Relaxed structures: P63/mmc Zr(0001) on Fd-3m C(111)

4 cells of Zr(0001) on 7 of C(111), with [1-210] along [2-31]; the film is strained by +2.9% and +2.9% in the plane and −1.8% along its normal. The learned potential PET-MAD placed the film on the substrate, for up to three pairs of terminations. DFT then relaxed up to 6 Å on each side of the interface, with the rest of the substrate held and the rest of the film rigid, and the same atoms of each slab alone.

The interface (C98H7Zr20), relaxed in r2SCAN+rVV10:
125
Lattice="-1.2582 6.5379 0 -5.0329 -4.3586 0 0 0 40.32" pbc="T T F"
H -5.031 -1.453 7.245
H -2.515 -1.453 7.245
H -3.773 0.726 7.245
H -1.257 0.726 7.245
H -5.031 2.905 7.245
H -2.515 2.905 7.245
H -1.257 5.085 7.245
C -5.032 -1.453 8.345
C -2.516 -1.453 8.345
C -3.774 0.726 8.345
C -1.258 0.726 8.345
C -5.032 2.905 8.345
C -2.516 2.905 8.345
C -1.258 5.085 8.345
C -5.032 -2.906 8.829
C -3.774 -0.727 8.829
C -1.258 -0.727 8.829
C -5.032 1.452 8.829
C -2.516 1.452 8.829
C -3.774 3.632 8.829
C -1.258 3.632 8.829
C -5.033 -2.906 10.371
C -3.775 -0.727 10.371
C -1.258 -0.727 10.371
C -5.033 1.453 10.371
C -2.516 1.453 10.371
C -3.775 3.632 10.371
C -1.258 3.632 10.371
C -3.774 -2.18 10.883
C -5.033 0 10.883
C -2.516 0 10.883
C -3.774 2.179 10.883
C -1.258 2.179 10.883
C -2.516 4.358 10.883
C -1.258 6.537 10.883
C -3.775 -2.179 12.421
C -5.033 0 12.421
C -2.517 0 12.421
C 0 0 12.421
C -3.775 2.179 12.421
C -1.258 2.179 12.421
C -2.517 4.359 12.421
C -5.033 -1.453 12.935
C -2.517 -1.453 12.935
C -3.775 0.726 12.935
C -1.258 0.726 12.935
C -5.033 2.906 12.935
C -2.517 2.906 12.935
C -1.258 5.085 12.935
C -5.033 -1.453 14.476
C -2.517 -1.453 14.476
C -3.775 0.726 14.476
C -1.258 0.726 14.476
C -5.033 2.906 14.476
C -2.517 2.906 14.476
C -1.258 5.085 14.476
C -5.033 -2.906 14.989
C -3.775 -0.726 14.989
C -1.258 -0.726 14.989
C -5.033 1.453 14.989
C -2.517 1.453 14.989
C -3.775 3.632 14.989
C -1.258 3.632 14.989
C -5.033 -2.906 16.53
C -3.775 -0.726 16.53
C -1.258 -0.726 16.53
C -5.033 1.453 16.53
C -2.517 1.453 16.53
C -3.775 3.632 16.53
C -1.258 3.632 16.53
C -3.775 -2.179 17.044
C -5.033 0 17.044
C -2.517 0 17.044
C 0 0 17.044
C -3.775 2.179 17.044
C -1.258 2.179 17.044
C -2.517 4.359 17.044
C -3.776 -2.178 18.592
C -5.034 0 18.59
C -2.515 0.002 18.594
C -6.29 2.178 18.595
C -3.774 2.181 18.586
C -1.258 2.18 18.59
C -2.516 4.357 18.595
C -5.034 -1.451 19.086
C -2.514 -1.452 19.095
C -3.774 0.732 19.087
C -1.258 0.725 19.098
C -5.029 2.902 19.09
C -2.52 2.904 19.092
C -1.26 5.086 19.099
C -5.029 -1.455 20.648
C -2.524 -1.449 20.672
C -3.775 0.729 20.666
C -1.252 0.726 20.675
C -5.034 2.909 20.669
C -2.514 2.909 20.67
C -1.262 5.076 20.676
C -5.011 -2.896 21.113
C -3.795 -0.707 21.111
C -1.257 3.603 21.115
C -1.26 -0.728 21.207
C -5.037 1.444 21.156
C -2.507 1.458 21.157
C -3.781 3.64 21.157
Zr -3.03 -1.344 23.118
Zr -0.918 1.129 23.117
Zr -3.779 2.187 23.062
Zr -1.093 4.596 23.118
Zr -5.034 -1.44 25.567
Zr -2.612 0.695 25.557
Zr -5.662 1.93 25.561
Zr -3.06 3.952 25.558
Zr -3.15 -1.088 28.082
Zr -0.634 1.091 28.082
Zr -3.78 2.181 28.082
Zr -1.263 4.36 28.082
Zr -5.034 -1.456 30.66
Zr -2.517 0.723 30.66
Zr -5.663 1.813 30.66
Zr -3.146 3.992 30.66
Zr -3.148 -1.1 33.045
Zr -0.632 1.079 33.045
Zr -3.778 2.169 33.045
Zr -1.261 4.348 33.045

The slab of Fd-3m C(111) alone (C98H7), relaxed in r2SCAN+rVV10:
105
Lattice="-1.2582 6.5379 0 -5.0329 -4.3586 0 0 0 28" pbc="T T F"
H -5.031 -1.453 7.022
H -2.515 -1.453 7.022
H -3.773 0.726 7.022
H -1.257 0.726 7.022
H -5.031 2.905 7.022
H -2.515 2.905 7.022
H -1.257 5.085 7.022
C -5.032 -1.453 8.122
C -2.516 -1.453 8.122
C -3.774 0.726 8.122
C -1.258 0.726 8.122
C -5.032 2.905 8.122
C -2.516 2.905 8.122
C -1.258 5.085 8.122
C -5.032 -2.906 8.606
C -3.774 -0.727 8.606
C -1.258 -0.727 8.606
C -5.032 1.452 8.606
C -2.516 1.452 8.606
C -3.774 3.632 8.606
C -1.258 3.632 8.606
C -5.033 -2.906 10.148
C -3.775 -0.727 10.148
C -1.258 -0.727 10.148
C -5.033 1.453 10.148
C -2.516 1.453 10.148
C -3.775 3.632 10.148
C -1.258 3.632 10.148
C -3.774 -2.18 10.661
C -5.033 0 10.661
C -2.516 0 10.661
C -3.774 2.179 10.661
C -1.258 2.179 10.661
C -2.516 4.358 10.661
C -1.258 6.537 10.661
C -3.775 -2.179 12.198
C -5.033 0 12.198
C -2.517 0 12.198
C 0 0 12.198
C -3.775 2.179 12.198
C -1.258 2.179 12.198
C -2.517 4.359 12.198
C -5.033 -1.453 12.712
C -2.517 -1.453 12.712
C -3.775 0.726 12.712
C -1.258 0.726 12.712
C -5.033 2.906 12.712
C -2.517 2.906 12.712
C -1.258 5.085 12.712
C -5.033 -1.453 14.253
C -2.517 -1.453 14.253
C -3.775 0.726 14.253
C -1.258 0.726 14.253
C -5.033 2.906 14.253
C -2.517 2.906 14.253
C -1.258 5.085 14.253
C -5.033 -2.906 14.767
C -3.775 -0.726 14.767
C -1.258 -0.726 14.767
C -5.033 1.453 14.767
C -2.517 1.453 14.767
C -3.775 3.632 14.767
C -1.258 3.632 14.767
C -5.033 -2.906 16.308
C -3.775 -0.726 16.308
C -1.258 -0.726 16.308
C -5.033 1.453 16.308
C -2.517 1.453 16.308
C -3.775 3.632 16.308
C -1.258 3.632 16.308
C -3.775 -2.179 16.821
C -5.033 0 16.821
C -2.517 0 16.821
C 0 0 16.821
C -3.775 2.179 16.821
C -1.258 2.179 16.821
C -2.517 4.359 16.821
C -3.779 -2.176 18.378
C -5.037 0 18.378
C -2.519 0.005 18.378
C -0.005 0.004 18.379
C -3.778 2.184 18.379
C -1.262 2.184 18.378
C -2.521 4.362 18.379
C -5.037 -1.451 18.864
C -2.521 -1.448 18.861
C -3.779 0.73 18.86
C -1.261 0.732 18.862
C -5.037 2.91 18.861
C -2.519 2.909 18.863
C -1.261 5.088 18.86
C -2.521 -1.448 20.549
C -3.781 0.729 20.549
C -5.04 2.907 20.55
C -1.265 5.084 20.548
C -5.037 -1.454 20.551
C -1.269 0.73 20.55
C -2.524 2.912 20.551
C -5.041 -2.907 20.816
C -3.78 -0.724 20.816
C -1.262 -0.723 20.816
C -5.041 1.454 20.816
C -2.525 1.459 20.817
C -3.783 3.636 20.816
C -1.262 3.632 20.817

The strained slab of P63/mmc Zr(0001) alone (Zr20), relaxed in r2SCAN+rVV10:
20
Lattice="-1.2582 6.5379 0 -5.0329 -4.3586 0 0 0 23.04" pbc="T T F"
Zr -3.134 -1.077 6.583
Zr -0.622 1.096 6.587
Zr -3.767 2.185 6.59
Zr -1.249 4.374 6.582
Zr -5.021 -1.43 8.941
Zr -3.133 4.018 8.944
Zr -2.504 0.748 8.951
Zr -5.651 1.839 8.95
Zr -3.131 -1.071 11.522
Zr -0.614 1.108 11.522
Zr -3.76 2.198 11.522
Zr -1.243 4.377 11.522
Zr -5.014 -1.439 14.1
Zr -2.498 0.74 14.1
Zr -5.643 1.83 14.1
Zr -3.127 4.009 14.1
Zr -3.129 -1.083 16.485
Zr -0.613 1.096 16.485
Zr -3.758 2.186 16.485
Zr -1.242 4.365 16.485
